Relaxed surfaces of Zr2NiGe2 (C2/m)

Miller indices refer to the conventional cell with roughly a = 10.0 Å, b = 4.0 Å, c = 9.7 Å, beta = 117.3°. A slab's termination, or an adsorbate's site, needn't be the most stable one. Unless it was free, the lattice is the bulk crystal's, which may come from another functional.

A (20-1) slab with Ge6Zr4 beyond the crystal's formula (14 Ge, 4 Ni and 12 Zr atoms), relaxed in r2SCAN:
30
Lattice="3.9529 0 0 1.9764 8.615 0 0 0 28.968" pbc="T T F"
Ge 1.976 1.363 7.276
Ge 1.976 5.071 7.935
Ge 3.953 0.239 8.316
Zr 3.953 3.245 8.419
Zr 3.953 6.817 8.624
Zr 1.976 1.182 10.377
Zr 1.976 4.895 10.713
Ge 1.976 7.735 10.714
Ge 3.953 2.923 11.154
Ni 3.953 6.874 11.545
Ni 3.953 0.918 12.454
Ge 3.953 4.875 12.875
Ge 1.976 0.054 13.276
Zr 1.976 2.906 13.33
Zr 1.976 6.633 13.643
Zr 3.953 0.888 15.325
Zr 3.953 4.615 15.638
Ge 3.953 7.467 15.692
Ge 1.976 2.646 16.093
Ni 1.976 6.603 16.514
Ni 1.976 0.647 17.423
Ge 1.976 4.598 17.814
Zr 3.953 2.626 18.255
Ge 1.976 8.4 18.254
Zr 3.953 6.339 18.591
Zr 1.976 0.704 20.344
Zr 1.976 4.276 20.549
Ge 1.976 7.282 20.652
Ge 3.953 2.45 21.033
Ge 3.953 6.158 21.692

A (20-1) slab with Ge6 beyond the crystal's formula (14 Ge, 4 Ni and 8 Zr atoms), relaxed in r2SCAN:
26
Lattice="3.9529 0 0 1.9764 8.615 0 0 0 27.2799" pbc="T T F"
Ge 1.976 0.176 7.403
Ge 1.976 3.376 8.093
Ge 1.976 7.132 8.203
Zr 3.953 1.466 9.394
Zr 3.953 5.076 9.649
Ge 3.953 8.098 9.998
Ge 1.976 3.145 10.503
Ni 1.976 7.143 10.679
Ni 1.976 1.172 11.645
Ge 1.976 5.174 11.968
Ge 3.953 0.347 12.472
Zr 3.953 3.214 12.533
Zr 3.953 6.891 12.783
Zr 1.976 1.177 14.497
Zr 1.976 4.854 14.747
Ge 1.976 7.721 14.808
Ge 3.953 2.894 15.312
Ni 3.953 6.896 15.635
Ni 3.953 0.925 16.601
Ge 3.953 4.923 16.777
Ge 3.953 8.585 17.282
Zr 1.976 2.992 17.631
Zr 1.976 6.602 17.886
Ge 3.953 0.936 19.077
Ge 3.953 4.692 19.187
Ge 3.953 7.892 19.877

A (20-1) slab with Ge10Zr8 beyond the crystal's formula (26 Ge, 8 Ni and 24 Zr atoms), relaxed in r2SCAN:
58
Lattice="3.9529 0 0 0 17.23 0 0 0 31.5496" pbc="T T F"
Ge 0 10.004 8.588
Ge 1.976 4.99 9.183
Ge 0 13.719 9.241
Ge 1.976 8.827 9.572
Ge 0 0.377 9.687
Zr 1.976 11.871 9.693
Zr 0 3.275 9.762
Zr 0 6.786 9.931
Zr 1.976 15.502 9.915
Zr 1.976 1.186 11.641
Zr 0 9.793 11.665
Zr 1.976 4.902 12.002
Ge 1.976 7.724 11.976
Zr 0 13.515 11.996
Ge 0 16.37 11.955
Ge 1.976 11.54 12.423
Ge 0 2.93 12.485
Ni 1.976 15.506 12.827
Ni 0 6.896 12.858
Ni 0 0.898 13.729
Ni 1.976 9.525 13.723
Ge 1.976 13.499 14.148
Ge 0 4.881 14.167
Ge 1.976 0.055 14.572
Zr 1.976 2.914 14.643
Ge 0 8.674 14.571
Zr 0 11.523 14.613
Zr 1.976 6.625 14.944
Zr 0 15.248 14.935
Zr 0 0.888 16.615
Zr 1.976 9.511 16.605
Zr 0 4.613 16.936
Zr 1.976 13.222 16.906
Ge 0 7.462 16.978
Ge 1.976 16.081 16.977
Ge 1.976 2.637 17.402
Ge 0 11.255 17.383
Ni 1.976 6.611 17.827
Ni 0 15.238 17.821
Ni 1.976 0.63 18.723
Ni 0 9.24 18.691
Ge 1.976 4.596 19.127
Ge 0 13.206 19.064
Zr 1.976 11.234 19.548
Zr 0 2.621 19.554
Ge 1.976 8.412 19.574
Ge 0 16.996 19.594
Zr 0 6.343 19.885
Zr 1.976 14.95 19.908
Zr 1.976 0.634 21.635
Zr 0 9.35 21.619
Zr 0 12.861 21.788
Zr 1.976 4.265 21.857
Ge 0 15.759 21.862
Ge 1.976 7.309 21.977
Ge 0 2.417 22.308
Ge 1.976 11.146 22.366
Ge 0 6.132 22.962

A (20-1) slab (12 Ge, 6 Ni and 12 Zr atoms), relaxed in r2SCAN:
30
Lattice="3.9529 0 0 1.9764 8.615 0 0 0 28.1631" pbc="T T F"
Zr 1.976 1.006 7.747
Ge 1.976 7.702 7.753
Zr 1.976 4.928 7.99
Ge 3.953 2.96 8.081
Ni 3.953 6.892 8.699
Ni 3.953 0.936 9.551
Ge 3.953 4.858 10.012
Zr 1.976 2.916 10.438
Ge 1.976 0.071 10.471
Zr 1.976 6.649 10.714
Zr 3.953 0.901 12.448
Zr 3.953 4.611 12.758
Ge 3.953 7.448 12.811
Ge 1.976 2.648 13.23
Ni 1.976 6.609 13.646
Ni 1.976 0.638 14.517
Ge 1.976 4.599 14.933
Zr 3.953 2.636 15.406
Ge 1.976 8.415 15.352
Zr 3.953 6.346 15.715
Zr 1.976 0.598 17.449
Zr 1.976 4.331 17.725
Ge 1.976 7.177 17.692
Ge 3.953 2.39 18.151
Ni 3.953 6.312 18.613
Ni 3.953 0.356 19.464
Ge 3.953 4.287 20.083
Zr 1.976 2.32 20.173
Zr 1.976 6.242 20.416
Ge 3.953 8.16 20.41
